Relaxed structures from a DFT study of N at the coincidence interface of Ir(111) with Ti-terminated TiN(111)

They can include metastable forms and reference structures, such as a clean host or a free molecule. Learned potentials proposed many of the starting structures, and made any amorphous part.

A periodic cell (Ir96N40Ti52), relaxed in r2SCAN with the first 42 atoms held:
188
Lattice="10.8748 0 0 -5.4374 9.4178 0 5.4374 -3.1393 22.7769" pbc="T T T"
N 8.325 -2.415 18.509
N 11.258 -1.698 18.538
N 14.237 -1.001 18.509
N 6.295 -0.256 18.518
N 9.211 0.513 18.538
N 12.149 1.181 18.538
N 10.056 3.412 18.509
N 2.066 4.091 18.518
N 7.945 5.579 18.518
N -0.002 6.277 18.484
N 4.222 1.892 18.575
N 7.121 2.71 18.575
N 4.963 4.812 18.575
Ti 12.946 -2.128 19.702
Ti 5.066 -1.48 19.694
Ti 7.995 -0.733 19.702
Ti 10.873 -0.001 19.678
Ti 2.955 0.66 19.691
Ti 5.984 1.402 19.691
Ti 8.822 2.229 19.691
Ti 11.678 2.857 19.702
Ti 3.658 3.531 19.691
Ti 6.664 4.481 19.691
Ti 9.62 5.127 19.694
Ti 1.621 5.767 19.694
Ti 4.53 6.526 19.691
Ir 9.544 -0.803 21.832
Ir 12.232 -0.751 21.832
Ir 10.843 1.551 21.832
Ir -0.002 6.277 21.841
Ir 4.015 -0.765 21.875
Ir 6.721 -0.771 21.879
Ir 8.104 1.493 21.891
Ir 2.676 1.65 21.891
Ir 9.526 3.86 21.875
Ir 1.407 3.979 21.879
Ir 8.178 6.206 21.879
Ir 2.766 6.319 21.875
Ir 5.526 6.272 21.891
Ir 5.365 1.597 22.014
Ir 6.806 3.848 22.014
Ir 4.136 3.97 22.014
Ir -0.041 1.535 1.369
Ir 2.683 1.548 1.364
Ir 5.439 1.549 1.36
Ir 8.143 1.536 1.351
Ir -1.424 3.9 1.393
Ir 1.303 3.874 1.395
Ir 4.046 3.879 1.362
Ir 6.761 3.922 1.355
Ir 2.72 6.216 1.402
Ir -2.742 6.302 1.394
Ir -0.017 6.257 1.439
Ir 5.423 6.267 1.361
Ir -4.099 8.635 1.376
Ir -1.36 8.649 1.402
Ir 1.379 8.591 1.393
Ir 4.077 8.595 1.371
Ir 6.77 0.747 3.581
Ir 9.472 0.744 3.566
Ir 1.32 0.758 3.579
Ir 4.051 0.765 3.591
Ir -0.052 3.091 3.587
Ir 2.683 3.1 3.593
Ir 5.405 3.101 3.586
Ir 8.108 3.09 3.571
Ir 1.333 5.442 3.604
Ir 4.057 5.444 3.592
Ir -1.4 5.455 3.597
Ir 6.762 5.455 3.58
Ir -2.749 7.83 3.587
Ir -0.021 7.82 3.6
Ir 2.703 7.799 3.589
Ir 5.408 7.812 3.579
Ir 2.68 -0.045 5.787
Ir 5.416 -0.039 5.796
Ir 8.123 -0.045 5.801
Ir 10.82 -0.047 5.787
Ir 1.318 2.287 5.809
Ir 4.043 2.299 5.817
Ir 6.755 2.309 5.807
Ir 9.462 2.299 5.796
Ir -0.047 4.639 5.786
Ir 2.677 4.638 5.809
Ir 8.093 4.647 5.775
Ir 5.384 4.658 5.808
Ir -1.404 7.014 5.776
Ir 1.329 7.007 5.792
Ir 4.032 7.01 5.805
Ir 6.736 7.022 5.781
Ir 4.075 -0.846 7.948
Ir -0.051 6.189 7.95
Ir 8.082 6.22 7.937
Ir 6.787 -0.855 7.989
Ir 9.469 -0.861 8.029
Ir 12.164 -0.815 7.975
Ir 2.682 1.507 8.031
Ir 8.085 1.514 8.038
Ir 10.795 1.509 8.018
Ir 1.292 3.822 8.005
Ir 4.023 3.843 8.031
Ir 6.715 3.872 8.017
Ir 9.418 3.862 7.988
Ir 2.669 6.17 8.012
Ir 5.365 6.208 8.019
Ir 5.387 1.507 8.053
Ir -2.833 7.77 10.028
Ir -1.451 5.484 10.146
Ir 0.053 7.698 10.126
Ir 1.233 5.357 10.199
Ir 4.084 0.662 10.281
Ir 6.788 0.666 10.313
Ir 1.233 0.754 10.312
Ir 2.626 3.014 10.338
Ir 8.06 3.123 10.297
Ir 10.713 3.072 10.295
Ir 3.963 5.372 10.319
Ir 6.718 5.487 10.279
Ir 2.689 7.711 10.304
Ir 9.441 0.689 10.378
Ir 5.369 3.069 10.352
Ir 5.388 7.81 10.361
N 3.391 -0.794 11.599
Ti 7.961 -0.644 12.512
Ti 10.88 0.033 12.513
Ti 2.845 0.821 12.542
Ti 5.839 1.511 12.505
Ti 8.828 2.164 12.494
Ti 0.91 2.935 12.494
Ti 3.821 3.673 12.505
Ti 6.709 4.311 12.488
Ti 9.696 4.992 12.497
Ti 1.801 5.912 12.494
Ti 4.663 6.57 12.478
Ti 7.544 7.27 12.486
Ti 4.973 -1.37 12.552
N 0.494 4.634 13.634
N -1.647 6.749 13.631
N 6.734 -1.877 13.659
N 9.627 -1.173 13.656
N 12.544 -0.472 13.691
N 4.613 0.301 13.71
N 7.535 1.026 13.675
N 10.501 1.727 13.656
N 2.543 2.483 13.725
N 5.453 3.171 13.705
N 8.395 3.879 13.652
N 3.384 5.35 13.68
N 6.293 6.045 13.663
Ti 7.96 5.566 14.836
Ti 0.031 6.305 14.828
Ti 11.291 -1.679 14.875
Ti 3.354 -0.941 14.906
Ti 6.306 -0.205 14.874
Ti 9.221 0.522 14.875
Ti 12.141 1.237 14.89
Ti 4.205 1.971 14.883
Ti 7.134 2.696 14.86
Ti 10.065 3.402 14.863
Ti 2.113 4.139 14.859
Ti 5.034 4.852 14.863
Ti 2.952 7.038 14.866
N 12.968 -2.172 16.09
N 5.033 -1.436 16.089
N 7.959 -0.697 16.099
N 10.884 0.013 16.099
N 2.943 0.735 16.114
N 5.872 1.473 16.117
N 8.801 2.202 16.101
N 11.73 2.918 16.1
N 3.779 3.641 16.122
N 6.7 4.364 16.111
N 9.634 5.087 16.077
N 1.684 5.82 16.089
N 4.606 6.532 16.107
Ti 6.689 -1.921 17.331
Ti 9.611 -1.192 17.32
Ti 12.549 -0.492 17.324
Ti 4.617 0.238 17.35
Ti 7.548 0.989 17.335
Ti 10.472 1.704 17.323
Ti 2.514 2.4 17.336
Ti 8.37 3.885 17.343
Ti 0.429 4.594 17.332
Ti 3.342 5.314 17.345
Ti 6.267 6.053 17.326
Ti 9.202 6.754 17.331
Ti 5.444 3.146 17.38

A periodic cell (Ir96N40Ti52), relaxed in r2SCAN with the first 42 atoms held:
188
Lattice="10.8748 0 0 -5.4374 9.4178 0 5.4374 -3.1393 22.7769" pbc="T T T"
N 8.325 -2.415 18.509
N 11.258 -1.698 18.538
N 14.237 -1.001 18.509
N 6.295 -0.256 18.518
N 9.211 0.513 18.538
N 12.149 1.181 18.538
N 10.056 3.412 18.509
N 2.066 4.091 18.518
N 7.945 5.579 18.518
N -0.002 6.277 18.484
N 4.222 1.892 18.575
N 7.121 2.71 18.575
N 4.963 4.812 18.575
Ti 12.946 -2.128 19.702
Ti 5.066 -1.48 19.694
Ti 7.995 -0.733 19.702
Ti 10.873 -0.001 19.678
Ti 2.955 0.66 19.691
Ti 5.984 1.402 19.691
Ti 8.822 2.229 19.691
Ti 11.678 2.857 19.702
Ti 3.658 3.531 19.691
Ti 6.664 4.481 19.691
Ti 9.62 5.127 19.694
Ti 1.621 5.767 19.694
Ti 4.53 6.526 19.691
Ir 9.544 -0.803 21.832
Ir 12.232 -0.751 21.832
Ir 10.843 1.551 21.832
Ir -0.002 6.277 21.841
Ir 4.015 -0.765 21.875
Ir 6.721 -0.771 21.879
Ir 8.104 1.493 21.891
Ir 2.676 1.65 21.891
Ir 9.526 3.86 21.875
Ir 1.407 3.979 21.879
Ir 8.178 6.206 21.879
Ir 2.766 6.319 21.875
Ir 5.526 6.272 21.891
Ir 5.365 1.597 22.014
Ir 6.806 3.848 22.014
Ir 4.136 3.97 22.014
Ir -0.011 1.561 1.376
Ir 2.718 1.57 1.363
Ir 5.474 1.572 1.363
Ir 8.174 1.556 1.364
Ir -1.391 3.924 1.401
Ir 1.332 3.9 1.392
Ir 4.079 3.904 1.361
Ir 6.794 3.944 1.362
Ir 2.753 6.243 1.398
Ir -2.712 6.326 1.396
Ir 0.012 6.281 1.438
Ir 5.457 6.293 1.362
Ir 1.412 8.614 1.395
Ir 4.111 8.621 1.374
Ir -4.064 8.659 1.373
Ir -1.325 8.672 1.401
Ir 1.379 0.791 3.582
Ir 4.103 0.803 3.594
Ir 6.821 0.786 3.589
Ir 9.532 0.774 3.581
Ir 0.003 3.133 3.575
Ir 2.741 3.14 3.585
Ir 5.458 3.143 3.585
Ir 8.16 3.136 3.59
Ir -1.351 5.502 3.602
Ir 1.386 5.487 3.6
Ir 4.113 5.485 3.588
Ir 6.815 5.5 3.589
Ir 2.758 7.838 3.592
Ir 5.468 7.849 3.583
Ir -2.697 7.871 3.594
Ir 0.029 7.861 3.603
Ir 2.752 0.008 5.814
Ir 5.487 0.011 5.802
Ir 8.204 0.012 5.806
Ir 10.906 0.003 5.808
Ir 1.383 2.344 5.785
Ir 4.109 2.35 5.813
Ir 6.834 2.366 5.809
Ir 9.555 2.362 5.782
Ir 0.023 4.689 5.772
Ir 2.748 4.692 5.8
Ir 5.458 4.713 5.811
Ir 8.169 4.725 5.799
Ir -1.329 7.075 5.796
Ir 1.402 7.063 5.793
Ir 4.111 7.065 5.806
Ir 6.815 7.078 5.807
Ir 4.149 -0.76 7.994
Ir 6.876 -0.775 8.002
Ir 9.568 -0.797 8.033
Ir 12.283 -0.761 8.036
Ir 2.773 1.571 8.04
Ir 5.498 1.588 8.006
Ir 8.195 1.595 8.007
Ir 10.893 1.574 8.024
Ir 1.376 3.887 7.979
Ir 4.115 3.906 8.022
Ir 6.814 3.945 8.016
Ir 9.515 3.95 7.986
Ir 2.767 6.242 7.995
Ir 0.045 6.282 7.953
Ir 5.47 6.272 8.037
Ir 8.172 6.317 7.995
Ir 1.363 5.442 10.136
Ir -1.318 5.555 10.15
Ir 0.107 7.706 10.155
Ir 4.109 0.839 10.287
Ir 9.604 0.761 10.32
Ir 7.039 0.885 10.265
Ir 2.706 3.117 10.304
Ir -0.041 3.156 10.274
Ir 5.485 3.177 10.348
Ir 8.182 3.256 10.308
Ir 4.073 5.448 10.299
Ir 6.837 5.564 10.314
Ir 2.83 7.764 10.296
Ir -2.639 7.902 10.293
Ir 1.393 0.811 10.363
Ir 5.519 7.876 10.361
N 5.668 -0.083 11.277
Ti 7.899 -0.668 12.489
Ti 10.854 -0.005 12.508
Ti 2.829 0.73 12.528
Ti 5.777 1.468 12.536
Ti 8.768 2.115 12.474
Ti 0.884 2.876 12.498
Ti 3.808 3.64 12.496
Ti 6.675 4.287 12.5
Ti 9.609 4.934 12.492
Ti 1.741 5.872 12.495
Ti 4.608 6.559 12.485
Ti 7.469 7.19 12.504
Ti 4.879 -1.428 12.571
N 9.566 -1.185 13.64
N 10.463 1.695 13.645
N 0.446 4.594 13.604
N 9.146 6.685 13.639
N 1.199 7.523 13.624
N 12.513 -0.52 13.66
N 4.54 0.248 13.713
N 7.481 0.984 13.682
N 2.53 2.416 13.684
N 5.411 3.144 13.719
N 8.341 3.827 13.673
N 3.345 5.324 13.662
N 6.232 6.002 13.678
Ti 2.083 4.103 14.841
Ti -0.025 6.263 14.82
Ti 11.255 -1.696 14.866
Ti 3.292 -0.993 14.89
Ti 6.244 -0.238 14.886
Ti 9.183 0.5 14.866
Ti 12.118 1.196 14.876
Ti 4.162 1.935 14.896
Ti 7.093 2.662 14.861
Ti 10.034 3.368 14.85
Ti 4.989 4.828 14.865
Ti 7.924 5.538 14.854
Ti 2.907 7.014 14.862
N 12.936 -2.195 16.097
N 5 -1.462 16.087
N 7.931 -0.715 16.091
N 10.857 -0.003 16.095
N 2.918 0.71 16.107
N 5.847 1.453 16.122
N 8.779 2.182 16.099
N 11.711 2.896 16.088
N 3.751 3.619 16.117
N 6.671 4.342 16.118
N 9.61 5.063 16.079
N 1.658 5.796 16.075
N 4.571 6.52 16.101
Ti 6.679 -1.93 17.331
Ti 9.597 -1.2 17.317
Ti 12.536 -0.5 17.32
Ti 7.539 0.976 17.335
Ti 10.462 1.694 17.316
Ti 2.5 2.395 17.336
Ti 8.361 3.873 17.343
Ti 0.421 4.586 17.325
Ti 3.327 5.304 17.34
Ti 6.25 6.044 17.333
Ti 9.196 6.747 17.331
Ti 4.603 0.23 17.353
Ti 5.434 3.136 17.382

A periodic cell (Ir95N40Ti52), relaxed in r2SCAN with the first 42 atoms held:
187
Lattice="10.8748 0 0 -5.4374 9.4178 0 5.4374 -3.1393 22.7769" pbc="T T T"
N 8.325 -2.415 18.509
N 11.258 -1.698 18.538
N 14.237 -1.001 18.509
N 6.295 -0.256 18.518
N 9.211 0.513 18.538
N 12.149 1.181 18.538
N 10.056 3.412 18.509
N 2.066 4.091 18.518
N 7.945 5.579 18.518
N -0.002 6.277 18.484
N 4.222 1.892 18.575
N 7.121 2.71 18.575
N 4.963 4.812 18.575
Ti 12.946 -2.128 19.702
Ti 5.066 -1.48 19.694
Ti 7.995 -0.733 19.702
Ti 10.873 -0.001 19.678
Ti 2.955 0.66 19.691
Ti 5.984 1.402 19.691
Ti 8.822 2.229 19.691
Ti 11.678 2.857 19.702
Ti 3.658 3.531 19.691
Ti 6.664 4.481 19.691
Ti 9.62 5.127 19.694
Ti 1.621 5.767 19.694
Ti 4.53 6.526 19.691
Ir 9.544 -0.803 21.832
Ir 12.232 -0.751 21.832
Ir 10.843 1.551 21.832
Ir -0.002 6.277 21.841
Ir 4.015 -0.765 21.875
Ir 6.721 -0.771 21.879
Ir 8.104 1.493 21.891
Ir 2.676 1.65 21.891
Ir 9.526 3.86 21.875
Ir 1.407 3.979 21.879
Ir 8.178 6.206 21.879
Ir 2.766 6.319 21.875
Ir 5.526 6.272 21.891
Ir 5.365 1.597 22.014
Ir 6.806 3.848 22.014
Ir 4.136 3.97 22.014
Ir -0.089 1.548 1.376
Ir 8.1 1.546 1.357
Ir 2.639 1.555 1.369
Ir 5.395 1.557 1.364
Ir -1.465 3.912 1.401
Ir 1.261 3.883 1.404
Ir 4.005 3.887 1.367
Ir 6.721 3.931 1.363
Ir 2.68 6.222 1.41
Ir -2.783 6.311 1.401
Ir -0.058 6.263 1.446
Ir 5.381 6.274 1.369
Ir -4.146 8.642 1.381
Ir 1.334 8.598 1.399
Ir 4.032 8.603 1.379
Ir -1.407 8.656 1.405
Ir 1.247 0.775 3.583
Ir 3.978 0.782 3.596
Ir 6.696 0.761 3.584
Ir 9.399 0.759 3.576
Ir -0.12 3.106 3.609
Ir 2.613 3.115 3.6
Ir 5.335 3.114 3.588
Ir 8.034 3.105 3.588
Ir -1.47 5.475 3.615
Ir 1.261 5.458 3.619
Ir 3.986 5.458 3.604
Ir 6.694 5.47 3.589
Ir -2.821 7.846 3.59
Ir -0.093 7.834 3.606
Ir 2.628 7.812 3.602
Ir 5.336 7.826 3.588
Ir 2.576 -0.013 5.789
Ir 5.31 -0.017 5.804
Ir 8.016 -0.026 5.813
Ir 10.715 -0.018 5.789
Ir 1.219 2.319 5.82
Ir 3.949 2.318 5.828
Ir 6.656 2.326 5.826
Ir 9.363 2.326 5.808
Ir -0.145 4.669 5.811
Ir 2.582 4.657 5.824
Ir 5.294 4.674 5.819
Ir 8.002 4.676 5.801
Ir -1.507 7.039 5.79
Ir 1.222 7.027 5.813
Ir 3.93 7.03 5.814
Ir 6.639 7.048 5.788
Ir 3.916 -0.784 7.953
Ir 6.625 -0.838 8.022
Ir 9.336 -0.841 8.039
Ir 12.044 -0.765 7.973
Ir 7.971 1.533 8.042
Ir 10.683 1.544 8.025
Ir 1.175 3.866 8.029
Ir 6.602 3.893 8.031
Ir 9.299 3.891 8.015
Ir -0.193 6.236 7.997
Ir 2.54 6.197 8.024
Ir 5.237 6.235 8.015
Ir 7.941 6.264 7.964
Ir 2.572 1.538 8.063
Ir 5.263 1.523 8.075
Ir 3.908 3.855 8.053
Ir -0.228 7.818 10.131
Ir 7.875 7.835 10.055
Ir 9.233 5.494 10.207
Ir 6.634 0.671 10.306
Ir 11.972 0.788 10.297
Ir 2.5 3.051 10.316
Ir 5.242 3.09 10.348
Ir 7.917 3.095 10.319
Ir 10.588 3.097 10.323
Ir 1.057 5.41 10.257
Ir 3.811 5.398 10.333
Ir 6.541 5.499 10.298
Ir 2.475 7.74 10.289
Ir 5.24 7.84 10.317
Ir 9.293 0.712 10.404
N 3.691 -0.856 11.362
Ti 2.977 0.711 12.33
Ti 7.68 7.185 12.448
Ti 8.052 -0.649 12.516
Ti 10.953 0.005 12.496
Ti 5.962 1.536 12.5
Ti 8.9 2.181 12.512
Ti 0.954 2.904 12.482
Ti 3.855 3.634 12.482
Ti 6.788 4.313 12.496
Ti 9.797 5.003 12.503
Ti 1.869 5.87 12.499
Ti 4.731 6.527 12.464
Ti 5.103 -1.386 12.636
N 9.694 -1.198 13.649
N 12.648 -0.495 13.59
N 4.681 0.301 13.645
N 10.561 1.697 13.646
N -1.562 6.748 13.646
N 7.606 1.021 13.677
N 2.604 2.416 13.658
N 5.51 3.174 13.7
N 8.47 3.883 13.657
N 0.566 4.604 13.655
N 3.449 5.325 13.689
N 6.36 6.033 13.659
N 1.368 7.518 13.666
Ti 11.36 -1.689 14.837
Ti 12.216 1.212 14.835
Ti 8.025 5.564 14.838
Ti 3.404 -0.937 14.868
Ti 6.366 -0.2 14.88
Ti 9.278 0.509 14.873
Ti 4.248 1.944 14.853
Ti 7.188 2.694 14.876
Ti 10.124 3.387 14.869
Ti 2.17 4.111 14.853
Ti 5.086 4.843 14.855
Ti 0.095 6.28 14.856
Ti 3.005 7.025 14.857
N 13.005 -2.171 16.08
N 5.064 -1.44 16.087
N 7.996 -0.705 16.098
N 10.927 0.003 16.084
N 2.978 0.726 16.09
N 5.9 1.469 16.109
N 8.837 2.193 16.101
N 0.897 2.895 16.088
N 3.814 3.625 16.108
N 6.734 4.362 16.108
N 9.67 5.078 16.081
N 1.725 5.801 16.09
N 4.648 6.531 16.098
Ti 6.706 -1.922 17.333
Ti 9.633 -1.198 17.314
Ti 12.565 -0.496 17.309
Ti 4.631 0.234 17.34
Ti 7.565 0.984 17.332
Ti 10.492 1.697 17.317
Ti 2.529 2.39 17.325
Ti 8.385 3.884 17.344
Ti 0.444 4.59 17.334
Ti 3.353 5.308 17.34
Ti 6.281 6.048 17.327
Ti 9.215 6.758 17.329
Ti 5.453 3.14 17.373

A slab (Ir96N40Ti52, net moment 6.3 μB), relaxed in r2SCAN with the first 42 atoms held:
188
Lattice="10.8748 0 0 -5.4374 9.4178 0 0 0 33.45" pbc="T T F"
N 9.21 0.513 12.511
N 1.273 1.18 12.511
N 4.221 1.892 12.548
N 7.12 2.71 12.548
N -0.82 3.412 12.482
N 2.065 4.091 12.491
N 4.962 4.812 12.548
N -2.931 5.579 12.491
N -0.003 6.277 12.458
N 2.887 7.002 12.482
N 5.82 7.72 12.511
N -2.076 8.417 12.482
N 0.857 9.162 12.491
Ti 2.953 0.66 13.664
Ti 5.983 1.402 13.664
Ti 8.821 2.228 13.664
Ti 0.802 2.857 13.676
Ti 3.657 3.531 13.664
Ti 6.663 4.481 13.664
Ti -1.256 5.127 13.667
Ti 1.619 5.767 13.667
Ti 4.529 6.525 13.664
Ti -3.367 7.29 13.676
Ti -0.372 7.937 13.667
Ti 2.556 8.684 13.676
Ti 5.435 9.417 13.651
Ir -0.034 1.551 15.805
Ir -1.351 3.859 15.848
Ir -0.003 6.277 15.814
Ir 2.764 6.319 15.848
Ir 4.106 8.614 15.805
Ir -4.081 8.667 15.805
Ir -1.423 8.653 15.848
Ir 8.103 1.493 15.865
Ir 2.675 1.649 15.865
Ir 1.406 3.979 15.853
Ir -2.698 6.206 15.853
Ir 5.525 6.271 15.865
Ir 1.283 8.647 15.853
Ir 5.364 1.596 15.988
Ir 6.804 3.847 15.988
Ir 4.135 3.97 15.988
N -0.003 6.277 5.378
Ti -1.184 5.139 6.392
Ti 1.573 5.824 6.392
Ti -0.399 7.869 6.392
Ti 2.937 0.701 6.514
Ti 5.849 1.423 6.515
Ti 8.792 2.193 6.514
Ti 0.84 2.881 6.525
Ti 3.741 3.635 6.516
Ti 6.711 4.355 6.515
Ti 4.572 6.519 6.514
Ti -3.367 7.245 6.526
Ti 2.516 8.706 6.525
Ti 5.433 9.417 6.502
N 4.595 0.248 7.61
N 7.527 0.97 7.614
N -0.42 1.69 7.618
N 2.511 2.41 7.614
N 5.435 3.138 7.601
N 8.357 3.856 7.61
N 0.416 4.588 7.611
N 3.351 5.309 7.609
N 6.266 6.034 7.615
N -1.676 6.758 7.611
N 1.25 7.485 7.611
N 4.178 8.21 7.619
N -3.767 8.931 7.618
Ti 9.199 0.49 8.822
Ti 1.259 1.202 8.822
Ti 4.177 1.949 8.831
Ti 7.093 2.643 8.831
Ti -0.859 3.385 8.819
Ti 2.1 4.109 8.817
Ti 5.034 4.821 8.831
Ti -2.932 5.54 8.817
Ti -0.003 6.277 8.82
Ti 2.93 6.982 8.819
Ti 5.845 7.722 8.822
Ti -2.08 8.465 8.819
Ti 0.823 9.182 8.817
N 2.931 0.716 10.067
N 5.855 1.45 10.076
N 8.783 2.18 10.067
N 0.839 2.898 10.058
N 3.763 3.617 10.076
N 6.685 4.346 10.076
N -1.258 5.07 10.054
N 1.669 5.794 10.054
N 4.589 6.517 10.067
N -3.35 7.237 10.058
N -0.421 7.967 10.054
N 2.502 8.696 10.058
N 5.434 9.416 10.066
Ti 4.615 0.232 11.312
Ti 7.546 0.976 11.312
Ti -0.407 1.696 11.297
Ti 2.506 2.389 11.312
Ti 5.434 3.138 11.35
Ti 8.36 3.881 11.312
Ti 0.422 4.585 11.304
Ti 3.328 5.3 11.311
Ti 6.251 6.048 11.312
Ti -1.68 6.754 11.304
Ti 1.249 7.491 11.304
Ti 4.166 8.218 11.297
Ti -3.768 8.917 11.297
Ir 1.344 0.803 18.116
Ir 9.502 0.763 18.116
Ir 0.006 3.152 18.119
Ir -1.343 5.479 18.135
Ir 1.357 5.517 18.135
Ir -2.714 7.833 18.119
Ir -0.025 7.837 18.136
Ir 2.699 7.848 18.119
Ir 5.457 7.848 18.115
Ir 4.033 0.783 18.156
Ir 6.756 0.759 18.152
Ir 5.434 3.138 18.193
Ir 8.176 3.102 18.156
Ir 2.713 3.184 18.151
Ir 4.094 5.53 18.155
Ir 6.834 5.472 18.152
Ir 8.152 0 20.343
Ir -1.349 2.342 20.345
Ir 1.36 2.354 20.343
Ir 0.008 4.705 20.344
Ir -1.369 7.055 20.344
Ir 1.354 7.072 20.344
Ir 4.08 7.079 20.345
Ir 6.795 7.06 20.343
Ir -2.737 9.411 20.346
Ir 5.435 9.417 20.334
Ir 6.797 2.344 20.364
Ir 4.067 2.356 20.364
Ir -2.708 4.693 20.354
Ir 2.723 4.726 20.354
Ir 5.443 4.714 20.364
Ir -0.021 9.413 20.354
Ir -0.001 1.566 22.577
Ir 2.713 1.566 22.578
Ir 5.435 1.566 22.578
Ir 8.159 1.566 22.578
Ir -1.359 3.921 22.571
Ir 1.357 3.922 22.57
Ir 4.074 3.925 22.578
Ir 6.797 3.923 22.578
Ir -2.721 6.278 22.571
Ir -0.002 6.277 22.564
Ir 2.717 6.28 22.571
Ir 5.435 6.282 22.578
Ir -4.083 8.632 22.577
Ir -1.364 8.631 22.571
Ir 1.358 8.632 22.57
Ir 4.078 8.634 22.577
Ir 1.357 0.782 24.787
Ir 4.075 0.782 24.783
Ir 6.795 0.783 24.783
Ir 9.515 0.783 24.787
Ir 0 3.138 24.783
Ir 2.717 3.139 24.782
Ir 5.436 3.138 24.784
Ir 8.157 3.137 24.783
Ir -1.359 5.491 24.78
Ir 1.357 5.495 24.779
Ir 4.076 5.495 24.783
Ir 6.796 5.493 24.783
Ir -2.721 7.845 24.782
Ir -0.004 7.846 24.779
Ir 2.715 7.849 24.783
Ir 5.435 7.848 24.787
Ir 8.154 0.001 26.956
Ir -1.359 2.353 26.956
Ir 1.361 2.353 26.956
Ir 4.077 2.352 26.954
Ir 6.796 2.353 26.954
Ir 0.001 4.707 26.952
Ir 2.719 4.708 26.953
Ir 5.436 4.707 26.954
Ir 8.156 4.706 26.953
Ir -1.361 7.06 26.952
Ir 1.358 7.063 26.952
Ir 4.076 7.063 26.956
Ir 6.794 7.06 26.956
Ir -2.72 9.415 26.956
Ir -0.002 9.416 26.953
Ir 5.436 9.417 26.958
